Relaxed structures from a DFT study of interstitial O at the 90° Shockley partial in Ge (Fd-3m)

They can include metastable forms and reference structures, such as a clean host or a free molecule. Learned potentials proposed many of the starting structures, and made any amorphous part.

The defect in the dipole's cell (Ge576O), relaxed in r2SCAN:
577
Lattice="19.6782 -19.7375 0.0104 21.9969 19.7375 -0.0297 0 0 16.0607" pbc="T T T"
Ge 20.504 -16.854 0.021
Ge 22.785 -16.019 0.018
Ge 15.736 -13.558 0.02
Ge 22.694 -13.562 0.012
Ge 18.055 -12.733 0.018
Ge 24.971 -12.699 0.007
Ge 11.01 -10.299 0.026
Ge 18.022 -10.266 0.013
Ge 24.94 -10.259 0.001
Ge 20.344 -9.448 0.008
Ge 20.374 -6.985 0.007
Ge 15.732 -6.156 0.004
Ge 22.699 -6.163 0.001
Ge 29.553 -6.226 0.006
Ge 8.611 -6.143 0.014
Ge 29.564 -3.792 0.005
Ge 8.527 -3.667 0.002
Ge 15.834 -3.687 0.003
Ge 22.805 -3.701 0
Ge 3.826 -2.877 0.024
Ge 18.207 -2.877 0
Ge 18.524 -0.425 0.007
Ge 1.127 0.417 0.036
Ge 35.523 2.831 0.022
Ge 7.673 2.917 -0.003
Ge 21.155 2.871 -0.001
Ge 14.359 3.019 0.015
Ge 30.632 3.576 0.047
Ge 23.503 3.701 -0.002
Ge 37.828 3.713 0.004
Ge 16.662 3.765 0.001
Ge 30.657 6.082 0.018
Ge 16.722 6.201 0.003
Ge 23.612 6.163 -0.003
Ge 33.006 6.931 0.008
Ge 19.027 7.007 -0.004
Ge 25.954 6.973 0.002
Ge 25.983 9.443 -0.001
Ge 19.046 9.455 -0.001
Ge 14.455 10.25 0.016
Ge 21.35 10.282 -0.008
Ge 28.316 10.259 0.013
Ge 14.426 12.681 0.045
Ge 21.313 12.739 -0.01
Ge 28.289 12.738 -0.001
Ge 23.617 13.565 -0.01
Ge 23.519 16.025 -0.011
Ge 18.886 16.831 -0.015
Ge 31.86 -3.056 0.109
Ge 3.493 -0.413 0.086
Ge 7.95 0.449 0.076
Ge 13.926 0.642 0.274
Ge 32.36 -0.713 0.523
Ge 11.606 0.649 1.305
Ge 34.642 -0.766 1.435
Ge 11.044 3.001 1.841
Ge 12.197 -6.081 1.946
Ge 12.233 -3.576 1.877
Ge 28.832 -0.453 1.949
Ge 24.348 0.405 1.932
Ge 8.714 7.062 1.936
Ge 17.045 -16.839 2.034
Ge 19.342 -16.009 2.03
Ge 19.238 -13.55 2.023
Ge 26.122 -13.53 1.999
Ge 14.509 -12.787 2.028
Ge 21.54 -12.728 2.017
Ge 14.504 -10.291 2.016
Ge 21.504 -10.271 2.013
Ge 28.371 -10.256 1.979
Ge 16.843 -9.457 2.023
Ge 30.685 -9.506 1.997
Ge 9.84 -9.436 2.032
Ge 23.807 -9.438 2.011
Ge 30.671 -7.091 2
Ge 16.876 -6.978 2.023
Ge 23.834 -6.986 2.008
Ge 9.844 -6.926 2.017
Ge 19.222 -6.166 2.017
Ge 26.143 -6.171 1.998
Ge 5.03 -3.688 2.038
Ge 19.328 -3.699 2.019
Ge 26.236 -3.716 2
Ge 35.202 -3.064 1.981
Ge 21.678 -2.873 2.005
Ge 28.549 -2.916 2.029
Ge 7.353 -2.826 2.047
Ge 14.678 -2.815 1.988
Ge 21.973 -0.419 1.986
Ge 17.493 0.424 2.036
Ge 39.363 0.431 1.982
Ge 4.263 2.886 2.019
Ge 17.721 2.881 2.013
Ge 24.663 2.859 1.991
Ge 34.194 3.511 2.041
Ge 27.06 3.641 1.987
Ge 20.043 3.706 2.008
Ge 6.508 3.766 1.982
Ge 13.273 3.898 1.996
Ge 34.171 6.04 2.012
Ge 27.133 6.124 1.996
Ge 20.147 6.163 2.004
Ge 13.299 6.303 2.008
Ge 29.496 6.917 2.04
Ge 15.609 7.035 2.01
Ge 22.467 6.995 2.003
Ge 29.51 9.423 2.018
Ge 15.61 9.462 2.02
Ge 22.499 9.457 2.003
Ge 17.901 10.283 2.006
Ge 24.821 10.28 2.003
Ge 17.86 12.728 2.004
Ge 24.793 12.748 2.002
Ge 20.149 13.556 1.999
Ge 27.114 13.581 2.006
Ge 20.047 16.007 1.992
Ge 22.325 16.849 1.994
Ge 22.011 19.313 2.004
Ge 32.954 -6.294 2.089
Ge 32.929 -3.875 2.134
Ge 15.179 -0.384 2.084
Ge 4.666 0.434 2.093
Ge 31.737 2.74 2.114
Ge 7.081 -0.355 2.2
Ge 31.146 0.326 2.383
O 34.491 0.126 2.978
Ge 11.741 -0.356 3.608
Ge 11.129 -2.764 3.912
Ge 38.185 -0.437 3.931
Ge 27.681 0.374 3.927
Ge 9.888 3.853 3.862
Ge 9.873 6.276 3.92
Ge 20.513 -16.848 4.038
Ge 22.792 -16.008 4.036
Ge 22.691 -13.557 4.026
Ge 15.752 -13.538 4.031
Ge 18.068 -12.723 4.03
Ge 24.978 -12.728 4.017
Ge 11.008 -10.302 4.035
Ge 18.033 -10.263 4.026
Ge 24.939 -10.284 4.014
Ge 27.231 -9.467 3.995
Ge 13.336 -9.425 4.015
Ge 20.352 -9.448 4.021
Ge 20.381 -6.989 4.019
Ge 27.233 -7.04 4.005
Ge 13.351 -6.92 3.989
Ge 29.543 -6.31 4.006
Ge 22.7 -6.161 4.014
Ge 8.681 -6.054 4.034
Ge 15.714 -6.127 4.029
Ge 29.571 -3.905 4.015
Ge 36.321 -3.751 4.04
Ge 22.803 -3.705 4.009
Ge 15.789 -3.646 4.034
Ge 8.668 -3.533 4.026
Ge 3.795 -2.886 4.034
Ge 18.184 -2.862 4.027
Ge 25.125 -2.884 4.002
Ge 3.47 -0.422 4.041
Ge 25.362 -0.428 3.977
Ge 1.141 0.426 4.017
Ge 20.875 0.417 4.028
Ge 28.173 2.806 4.033
Ge 14.295 2.908 3.98
Ge 21.168 2.872 4.011
Ge 7.622 3.016 4.016
Ge 16.607 3.712 4.015
Ge 23.518 3.699 3.998
Ge 37.854 3.746 4.014
Ge 16.699 6.165 4.016
Ge 23.624 6.166 4.003
Ge 33.004 6.925 4.022
Ge 19.009 6.984 4.01
Ge 25.97 6.979 4
Ge 12.161 7.07 4.012
Ge 19.035 9.436 4.008
Ge 12.152 9.488 4.017
Ge 26.002 9.459 4.004
Ge 14.465 10.246 4.035
Ge 21.338 10.271 4.01
Ge 28.341 10.294 4.015
Ge 21.302 12.729 4.008
Ge 28.337 12.792 4.007
Ge 16.709 13.536 4.019
Ge 23.605 13.555 4.006
Ge 23.498 16.013 4.002
Ge 18.896 16.848 3.999
Ge 18.503 -0.409 4.083
Ge 14.036 0.447 4.063
Ge 35.837 0.503 4.12
Ge 35.535 2.939 4.061
Ge 30.622 3.561 4.143
Ge 30.652 6.071 4.081
Ge 14.443 12.668 4.065
Ge 31.804 -3.014 4.168
Ge 8.049 0.627 4.303
Ge 31.274 -0.657 4.699
Ge 10.359 0.64 5.343
Ge 28.944 -0.645 5.735
Ge 39.345 0.417 5.949
Ge 10.923 2.981 5.87
Ge 19.332 -16.022 6.049
Ge 19.229 -13.56 6.042
Ge 26.124 -13.51 6.039
Ge 14.558 -12.726 6.04
Ge 21.533 -12.738 6.037
Ge 14.53 -10.251 6.023
Ge 21.495 -10.281 6.032
Ge 28.385 -10.259 5.997
Ge 23.798 -9.455 6.022
Ge 30.685 -9.461 6.033
Ge 9.837 -9.441 6.043
Ge 16.864 -9.438 6.031
Ge 16.892 -6.97 6.025
Ge 23.817 -7.007 6.022
Ge 30.68 -7.04 6.039
Ge 9.843 -6.936 6.038
Ge 19.234 -6.162 6.025
Ge 26.123 -6.203 6.012
Ge 12.191 -6.088 6.013
Ge 26.185 -3.766 6.013
Ge 5.013 -3.71 6.03
Ge 19.342 -3.702 6.022
Ge 12.22 -3.585 5.987
Ge 28.489 -3.02 5.995
Ge 21.69 -2.872 6.018
Ge 35.172 -2.912 6.04
Ge 7.315 -2.822 6.022
Ge 21.987 -0.42 6.027
Ge 24.322 0.423 6.003
Ge 4.271 2.901 6.032
Ge 17.707 2.874 6.025
Ge 24.639 2.875 6.016
Ge 13.233 3.741 5.996
Ge 20.039 3.698 6.015
Ge 27.014 3.684 6.015
Ge 6.521 3.793 6.044
Ge 13.268 6.186 6.003
Ge 20.144 6.16 6.016
Ge 27.113 6.154 6.019
Ge 34.228 6.174 6.044
Ge 8.733 7.046 5.955
Ge 15.575 6.989 6.024
Ge 22.469 6.984 6.013
Ge 15.593 9.429 6.038
Ge 22.499 9.446 6.014
Ge 29.499 9.45 6.03
Ge 17.893 10.251 6.015
Ge 24.821 10.265 6.013
Ge 17.863 12.695 6.01
Ge 24.787 12.733 6.01
Ge 20.144 13.557 6.013
Ge 27.106 13.561 6.013
Ge 20.051 16.015 6.013
Ge 22.333 16.855 6.011
Ge 22.033 19.324 5.993
Ge 17.031 -16.851 6.051
Ge 32.979 -6.265 6.082
Ge 32.954 -3.841 6.134
Ge 14.632 -2.813 6.068
Ge 6.802 -0.384 6.131
Ge 34.927 -0.446 6.111
Ge 4.499 0.433 6.071
Ge 17.323 0.43 6.093
Ge 32.004 2.803 6.141
Ge 34.317 3.709 6.08
Ge 29.469 6.959 6.051
Ge 14.896 -0.345 6.202
Ge 32.629 0.389 6.434
Ge 10.228 -0.389 7.622
Ge 27.944 0.342 7.829
Ge 10.85 -2.801 7.918
Ge 25.519 -0.432 7.946
Ge 9.89 3.841 7.911
Ge 22.698 -13.557 8.044
Ge 24.977 -12.692 8.038
Ge 18.024 -10.263 8.044
Ge 24.949 -10.25 8.033
Ge 13.345 -9.446 8.032
Ge 20.346 -9.446 8.039
Ge 27.25 -9.434 8.005
Ge 13.377 -6.959 8.006
Ge 20.375 -6.984 8.038
Ge 27.268 -6.994 8.02
Ge 15.732 -6.154 8.035
Ge 22.699 -6.161 8.031
Ge 29.575 -6.193 8.041
Ge 8.611 -6.142 8.043
Ge 36.325 -3.797 8.014
Ge 8.526 -3.666 8.031
Ge 15.833 -3.686 8.033
Ge 22.804 -3.7 8.029
Ge 29.607 -3.748 8.046
Ge 18.206 -2.876 8.03
Ge 25.136 -2.876 8.017
Ge 18.524 -0.424 8.037
Ge 38.351 -0.43 8.005
Ge 20.859 0.419 8.014
Ge 28.212 2.81 7.981
Ge 7.673 2.918 8.027
Ge 21.155 2.871 8.027
Ge 14.359 3.019 8.045
Ge 23.503 3.702 8.025
Ge 37.834 3.716 8.043
Ge 16.663 3.764 8.03
Ge 30.651 6.092 8.046
Ge 16.723 6.2 8.031
Ge 23.611 6.163 8.026
Ge 9.866 6.262 7.964
Ge 12.165 7.035 8.005
Ge 19.027 7.007 8.025
Ge 25.954 6.973 8.029
Ge 32.994 6.957 8.041
Ge 25.983 9.443 8.027
Ge 12.159 9.455 8.011
Ge 19.046 9.456 8.026
Ge 14.459 10.252 8.047
Ge 21.35 10.282 8.021
Ge 28.316 10.259 8.04
Ge 21.312 12.739 8.02
Ge 28.289 12.738 8.027
Ge 16.72 13.506 8.015
Ge 23.617 13.565 8.02
Ge 23.518 16.026 8.019
Ge 18.894 16.838 8.021
Ge 20.512 -16.852 8.056
Ge 22.791 -16.015 8.05
Ge 15.739 -13.556 8.053
Ge 18.058 -12.73 8.051
Ge 11.005 -10.28 8.059
Ge 3.825 -2.877 8.054
Ge 3.495 -0.413 8.117
Ge 1.131 0.418 8.069
Ge 7.949 0.449 8.104
Ge 36.051 0.39 8.052
Ge 35.533 2.831 8.075
Ge 30.625 3.588 8.066
Ge 14.433 12.683 8.079
Ge 31.917 -2.985 8.173
Ge 13.926 0.641 8.304
Ge 32.469 -0.641 8.708
Ge 11.606 0.649 9.335
Ge 34.761 -0.635 9.815
Ge 12.233 -3.574 9.908
Ge 11.044 3.001 9.871
Ge 26.125 -13.527 10.03
Ge 21.54 -12.729 10.049
Ge 14.502 -10.293 10.047
Ge 21.504 -10.272 10.043
Ge 28.376 -10.251 10.009
Ge 30.69 -9.5 10.027
Ge 23.806 -9.438 10.041
Ge 30.68 -7.082 10.031
Ge 23.832 -6.987 10.038
Ge 9.842 -6.92 10.049
Ge 19.219 -6.167 10.047
Ge 26.142 -6.17 10.028
Ge 12.197 -6.078 9.978
Ge 19.326 -3.7 10.048
Ge 26.232 -3.716 10.027
Ge 35.216 -3.023 10.041
Ge 21.674 -2.873 10.034
Ge 14.678 -2.814 10.018
Ge 21.969 -0.419 10.015
Ge 28.787 -0.448 9.97
Ge 24.342 0.406 9.959
Ge 39.384 0.423 10.029
Ge 17.721 2.881 10.043
Ge 24.66 2.86 10.02
Ge 27.055 3.644 10.015
Ge 20.044 3.705 10.037
Ge 6.511 3.768 10.013
Ge 13.274 3.897 10.026
Ge 27.129 6.127 10.026
Ge 34.158 6.062 10.038
Ge 20.148 6.162 10.032
Ge 13.3 6.301 10.037
Ge 15.611 7.031 10.039
Ge 22.468 6.994 10.033
Ge 8.717 7.065 9.966
Ge 29.507 9.428 10.047
Ge 15.613 9.457 10.049
Ge 22.5 9.456 10.033
Ge 17.904 10.278 10.036
Ge 24.821 10.279 10.032
Ge 17.866 12.722 10.035
Ge 24.794 12.747 10.031
Ge 20.152 13.555 10.031
Ge 27.114 13.579 10.035
Ge 20.05 16.006 10.026
Ge 22.329 16.847 10.027
Ge 22.027 19.311 10.043
Ge 17.053 -16.851 10.066
Ge 19.345 -16.011 10.064
Ge 19.237 -13.554 10.055
Ge 14.505 -12.79 10.058
Ge 16.841 -9.459 10.054
Ge 9.836 -9.427 10.066
Ge 16.874 -6.98 10.054
Ge 32.968 -6.29 10.123
Ge 5.031 -3.689 10.067
Ge 28.543 -2.912 10.06
Ge 7.353 -2.827 10.077
Ge 15.18 -0.384 10.115
Ge 4.67 0.435 10.123
Ge 17.494 0.425 10.066
Ge 31.707 2.765 10.143
Ge 4.267 2.887 10.05
Ge 34.169 3.541 10.054
Ge 29.49 6.924 10.069
Ge 32.953 -3.869 10.175
Ge 7.084 -0.356 10.23
Ge 31.075 0.358 10.416
Ge 11.741 -0.356 11.639
Ge 11.129 -2.763 11.943
Ge 35.759 0.355 11.871
Ge 9.889 3.851 11.892
Ge 9.873 6.274 11.949
Ge 24.978 -12.729 12.048
Ge 24.937 -10.286 12.044
Ge 27.23 -9.469 12.024
Ge 13.334 -9.425 12.045
Ge 20.374 -6.997 12.048
Ge 27.229 -7.043 12.033
Ge 13.35 -6.92 12.02
Ge 29.539 -6.314 12.033
Ge 22.693 -6.167 12.043
Ge 29.562 -3.91 12.041
Ge 22.795 -3.709 12.037
Ge 25.115 -2.886 12.028
Ge 25.346 -0.428 12.009
Ge 38.175 -0.437 11.968
Ge 27.659 0.378 11.961
Ge 35.487 2.825 12.029
Ge 14.295 2.908 12.01
Ge 21.168 2.872 12.042
Ge 7.623 3.015 12.047
Ge 16.608 3.71 12.046
Ge 23.518 3.698 12.03
Ge 37.81 3.687 12.031
Ge 16.7 6.163 12.047
Ge 23.624 6.166 12.035
Ge 19.011 6.98 12.039
Ge 25.969 6.978 12.032
Ge 12.161 7.067 12.041
Ge 19.038 9.43 12.036
Ge 12.152 9.485 12.046
Ge 26.002 9.459 12.035
Ge 21.34 10.269 12.041
Ge 28.34 10.294 12.047
Ge 21.305 12.727 12.039
Ge 28.337 12.792 12.039
Ge 23.608 13.552 12.037
Ge 23.502 16.01 12.033
Ge 18.894 16.847 12.031
Ge 20.516 -16.849 12.07
Ge 22.794 -16.009 12.067
Ge 15.727 -13.581 12.059
Ge 22.691 -13.559 12.057
Ge 18.048 -12.748 12.059
Ge 11.006 -10.298 12.066
Ge 18.021 -10.281 12.055
Ge 20.342 -9.459 12.05
Ge 8.68 -6.053 12.068
Ge 15.713 -6.128 12.059
Ge 36.328 -3.777 12.073
Ge 15.789 -3.646 12.065
Ge 8.668 -3.532 12.058
Ge 3.799 -2.888 12.066
Ge 18.184 -2.862 12.058
Ge 3.479 -0.423 12.074
Ge 18.503 -0.409 12.114
Ge 1.154 0.426 12.051
Ge 14.036 0.447 12.093
Ge 20.877 0.417 12.06
Ge 28.162 2.811 12.064
Ge 30.643 6.083 12.112
Ge 32.997 6.93 12.054
Ge 14.467 10.235 12.063
Ge 14.448 12.654 12.094
Ge 16.716 13.518 12.052
Ge 31.792 -3.015 12.187
Ge 30.604 3.579 12.176
Ge 8.05 0.626 12.334
Ge 31.22 -0.66 12.688
Ge 10.36 0.639 13.374
Ge 28.918 -0.656 13.764
Ge 10.923 2.98 13.901
Ge 14.526 -10.261 14.05
Ge 28.382 -10.264 14.026
Ge 26.115 -6.21 14.04
Ge 12.191 -6.088 14.044
Ge 26.169 -3.773 14.038
Ge 12.22 -3.585 14.018
Ge 28.47 -3.033 14.019
Ge 21.689 -2.873 14.049
Ge 34.883 -0.449 13.967
Ge 24.322 0.422 14.041
Ge 39.348 0.41 13.977
Ge 13.233 3.74 14.027
Ge 20.04 3.698 14.047
Ge 13.267 6.185 14.034
Ge 20.144 6.16 14.048
Ge 8.732 7.042 13.984
Ge 22.469 6.983 14.044
Ge 22.499 9.446 14.046
Ge 17.896 10.238 14.044
Ge 24.821 10.265 14.046
Ge 17.871 12.678 14.038
Ge 24.788 12.732 14.042
Ge 20.146 13.555 14.043
Ge 27.106 13.56 14.045
Ge 20.054 16.014 14.041
Ge 22.336 16.852 14.041
Ge 22.037 19.319 14.018
Ge 17.018 -16.863 14.073
Ge 19.32 -16.027 14.074
Ge 19.223 -13.567 14.07
Ge 26.123 -13.513 14.069
Ge 14.552 -12.74 14.066
Ge 21.528 -12.743 14.065
Ge 21.49 -10.286 14.061
Ge 23.793 -9.46 14.051
Ge 30.682 -9.469 14.06
Ge 9.838 -9.444 14.077
Ge 16.86 -9.445 14.06
Ge 30.673 -7.05 14.065
Ge 16.89 -6.975 14.055
Ge 23.811 -7.012 14.051
Ge 9.843 -6.937 14.071
Ge 32.974 -6.281 14.101
Ge 19.232 -6.166 14.055
Ge 32.943 -3.863 14.143
Ge 5.014 -3.711 14.062
Ge 19.342 -3.704 14.053
Ge 35.157 -2.923 14.054
Ge 7.315 -2.822 14.055
Ge 14.633 -2.813 14.098
Ge 21.987 -0.421 14.062
Ge 4.502 0.432 14.104
Ge 17.323 0.43 14.124
Ge 4.271 2.899 14.063
Ge 17.707 2.874 14.056
Ge 24.639 2.874 14.05
Ge 27.013 3.684 14.052
Ge 34.308 3.666 14.071
Ge 6.521 3.791 14.075
Ge 34.228 6.143 14.056
Ge 27.113 6.154 14.053
Ge 15.574 6.986 14.055
Ge 29.468 6.961 14.089
Ge 15.593 9.425 14.07
Ge 29.499 9.45 14.064
Ge 6.804 -0.384 14.164
Ge 14.896 -0.345 14.233
Ge 31.983 2.802 14.16
Ge 32.584 0.381 14.382
Ge 10.228 -0.39 15.653
Ge 10.85 -2.802 15.949
Ge 27.958 0.336 15.873
Ge 36.04 0.409 15.916
Ge 9.89 3.84 15.942
Ge 27.24 -9.448 16.034
Ge 13.377 -6.963 16.035
Ge 27.251 -7.013 16.048
Ge 36.321 -3.82 16.022
Ge 25.137 -2.879 16.05
Ge 25.527 -0.435 15.983
Ge 38.333 -0.438 16.016
Ge 20.859 0.418 16.048
Ge 28.217 2.805 16.016
Ge 9.864 6.261 15.994
Ge 12.163 7.033 16.036
Ge 12.156 9.452 16.041
Ge 16.719 13.488 16.032
Ge 13.345 -9.451 16.06
